Relaxed point defects in ZnNiSnO4 (Imma)

Each is one defect in a periodic cell, named by the atoms that it adds and removes. Nearby atoms may have rearranged, and its site needn't be the most stable one. Unless it was free, the lattice is the bulk crystal's, which may come from another functional.

One Zn vacancy (Ni16O64Sn16Zn15, net moment 2 μB), relaxed in r2SCAN+U:
111
Lattice="-11.9604 0 0 -5.9802 6.2294 8.5564 11.9604 0 -17.1128" pbc="T T T"
Sn 5.985 0.001 -17.066
O 0.002 0.106 -15.106
O 5.983 0.122 -15.045
O 3.007 0.099 -14.879
O 8.963 0.097 -14.878
Ni 4.477 1.559 -14.938
Ni 7.484 1.556 -14.938
O -1.637 1.559 -12.949
O 1.637 1.556 -12.949
Sn -2.922 0.018 -12.835
Sn 2.941 0.022 -12.833
O 7.58 1.542 -12.834
O 4.381 1.573 -12.834
Sn -2.941 3.092 -12.833
Sn 2.922 3.097 -12.835
Zn 5.98 1.557 -11.67
O -2.956 3.245 -10.79
O 2.912 3.309 -10.773
Ni -4.474 4.664 -10.703
Ni 4.487 4.664 -10.705
O 5.973 3.236 -10.6
O 0.119 3.488 -10.554
Zn -2.948 1.55 -9.771
Zn 2.948 1.564 -9.771
Sn 5.973 0.003 -8.569
Sn 0.02 3.128 -8.565
Sn 5.987 3.112 -8.569
O -4.576 4.669 -8.611
O -1.39 4.691 -8.577
O 1.426 4.707 -8.572
O 4.591 4.669 -8.613
O 1.377 1.539 -8.543
O -4.575 1.552 -8.549
O -1.377 1.576 -8.543
O 4.575 1.563 -8.549
Zn -2.989 4.675 -7.371
Zn 3.021 4.679 -7.369
O -5.982 0.113 -6.538
O -0.011 0.107 -6.53
O -5.978 3.001 -6.538
O 0.011 3.008 -6.53
Ni -4.486 1.559 -6.435
Ni -1.49 1.563 -6.427
Ni 1.49 1.552 -6.427
Ni 4.486 1.555 -6.435
O -2.992 0.123 -6.329
O 2.984 0.123 -6.317
O -2.984 2.992 -6.317
O 2.992 2.991 -6.329
Zn -5.969 4.693 -5.463
Zn 0.005 4.68 -5.435
O -1.604 1.543 -4.302
O -7.575 1.558 -4.319
O -4.386 1.556 -4.319
O 1.604 1.571 -4.302
Sn -2.988 3.121 -4.288
Sn 2.998 3.123 -4.305
O -7.552 4.641 -4.227
O -4.392 4.647 -4.237
O -1.608 4.682 -4.234
O 1.623 4.682 -4.233
Zn -5.98 1.557 -3.119
Zn 0 1.557 -3.094
O -3.008 3.214 -2.247
O -8.901 3.277 -2.238
O -8.892 6.036 -2.217
O -3.024 6.099 -2.233
Ni -7.48 4.613 -2.106
Ni -4.498 4.643 -2.13
Ni -1.506 4.68 -2.147
Ni 1.494 4.68 -2.148
O -6.055 3.214 -2.013
O 0.01 3.238 -2.049
O -6.099 5.856 -1.997
O 0.007 6.108 -2.044
Zn -8.954 1.558 -1.165
Zn -3.007 1.556 -1.165
O -10.572 4.675 -0.057
O -1.405 4.675 -0.054
O -10.565 1.564 0.005
O -1.395 1.551 0.005
Sn -5.985 3.113 0.047
Sn -0.008 3.117 -0.011
O -7.406 4.637 -0.015
O -4.59 4.653 -0.021
Sn -6 6.216 -0.009
O -7.37 1.549 0.05
O -4.59 1.566 0.05
Zn -9.001 4.665 1.188
Zn -2.991 4.669 1.185
O -11.963 3.009 2.007
Ni -10.46 1.556 2.139
Ni -1.5 1.558 2.139
O -5.983 2.992 2.068
O -8.963 3.018 2.235
O -3.007 3.016 2.234
Zn -11.972 4.651 3.093
Zn -5.985 4.664 3.121
O -13.548 4.697 4.32
O -10.389 4.703 4.329
O -7.604 4.662 4.324
O -4.373 4.662 4.323
Sn -8.979 6.221 4.251
Sn -2.992 6.224 4.268
O -14.933 6.13 6.309
O -9.04 6.067 6.319
Ni -13.442 4.701 6.426
Ni -10.461 4.731 6.451
O -11.886 6.13 6.543
O -5.99 6.106 6.507
Sn -5.972 6.227 8.546

One Sn vacancy (Ni16O64Sn15Zn16), relaxed in r2SCAN+U:
111
Lattice="-11.9604 0 0 -5.9802 6.2294 8.5564 11.9604 0 -17.1128" pbc="T T T"
O 5.98 0.13 -15.068
Ni 1.466 1.489 -15.05
Ni 10.495 1.489 -15.05
Ni 4.48 1.555 -14.974
Ni 7.48 1.555 -14.974
O 2.995 0.116 -14.87
O 8.966 0.116 -14.87
O 0 0.222 -14.849
O -1.601 1.552 -12.867
O 1.601 1.552 -12.867
O 4.388 1.558 -12.865
O 7.572 1.558 -12.865
Sn 2.995 0.003 -12.831
Sn 8.966 0.003 -12.831
Zn 0 1.558 -11.666
Zn 5.98 1.587 -11.628
O -2.992 3.254 -10.806
O 2.992 3.254 -10.806
O 0 3.239 -10.6
O 5.98 3.273 -10.609
Zn -3.037 1.592 -9.709
Zn 3.037 1.592 -9.709
Sn 0 0 -8.557
Sn 5.98 0 -8.556
Sn 0 3.117 -8.559
O -4.47 4.535 -8.649
O 4.47 4.535 -8.649
O -1.381 4.674 -8.591
O 1.381 4.674 -8.591
O -4.611 1.56 -8.509
O -1.394 1.558 -8.527
O 1.394 1.558 -8.527
O 4.611 1.56 -8.509
Sn -5.98 3.243 -8.525
Zn -3.042 4.681 -7.424
Zn 3.042 4.681 -7.424
O -5.98 0.129 -6.501
O 0 0.13 -6.518
O -5.98 2.99 -6.473
O 0 2.981 -6.516
Ni -4.489 1.561 -6.426
Ni -1.501 1.554 -6.42
Ni 1.501 1.554 -6.42
Ni 4.489 1.561 -6.426
O -2.996 0.117 -6.325
O 2.996 0.117 -6.325
O -2.985 2.978 -6.309
O 2.985 2.978 -6.309
Zn -5.98 4.666 -5.458
Zn 0 4.673 -5.459
O -7.575 1.556 -4.31
O -4.385 1.556 -4.31
O -1.599 1.554 -4.319
O 1.599 1.554 -4.319
Sn -2.99 3.115 -4.278
Sn 2.99 3.115 -4.278
O -7.579 4.675 -4.237
O -4.381 4.675 -4.237
O -1.595 4.674 -4.247
O 1.595 4.674 -4.247
Zn -5.98 1.556 -3.097
Zn 0 1.564 -3.099
O -8.965 3.252 -2.248
O -2.996 3.252 -2.248
O -8.976 6.112 -2.232
O -2.984 6.112 -2.232
O 0 3.24 -2.084
Ni -10.469 4.669 -2.131
Ni -7.481 4.675 -2.137
Ni -4.479 4.675 -2.137
Ni -1.491 4.669 -2.131
O 0 6.101 -2.055
O -5.98 3.249 -2.041
O -5.98 6.099 -2.039
Zn -9.023 1.549 -1.133
Zn -2.938 1.549 -1.133
Sn -5.98 0 0
O -7.361 1.556 0.034
O -4.599 1.556 0.034
Sn 0 2.986 -0.032
Sn -5.98 3.112 0.002
O -10.592 4.67 -0.047
O -7.375 4.671 -0.03
O -4.586 4.671 -0.03
O -1.369 4.67 -0.047
O -10.45 1.694 0.092
O -1.51 1.694 0.092
Zn -9.017 4.638 1.153
Zn -2.943 4.638 1.153
O -5.98 2.99 2.043
O -11.96 2.957 2.052
O -8.973 2.976 2.249
O -2.988 2.976 2.249
Zn -11.96 4.643 3.071
Zn -5.98 4.671 3.109
Sn -8.97 3.115 4.278
Sn -2.99 3.115 4.278
O -13.552 4.672 4.309
O -10.369 4.672 4.309
O -7.581 4.678 4.311
O -4.38 4.678 4.311
Sn -14.946 6.226 4.274
Sn -8.975 6.226 4.274
O -5.98 6.007 6.292
O -14.946 6.114 6.313
O -8.975 6.114 6.313
Ni -13.46 4.675 6.418
Ni -10.461 4.675 6.418
Ni -16.475 4.741 6.493
Ni -7.446 4.741 6.493
O -11.96 6.1 6.512
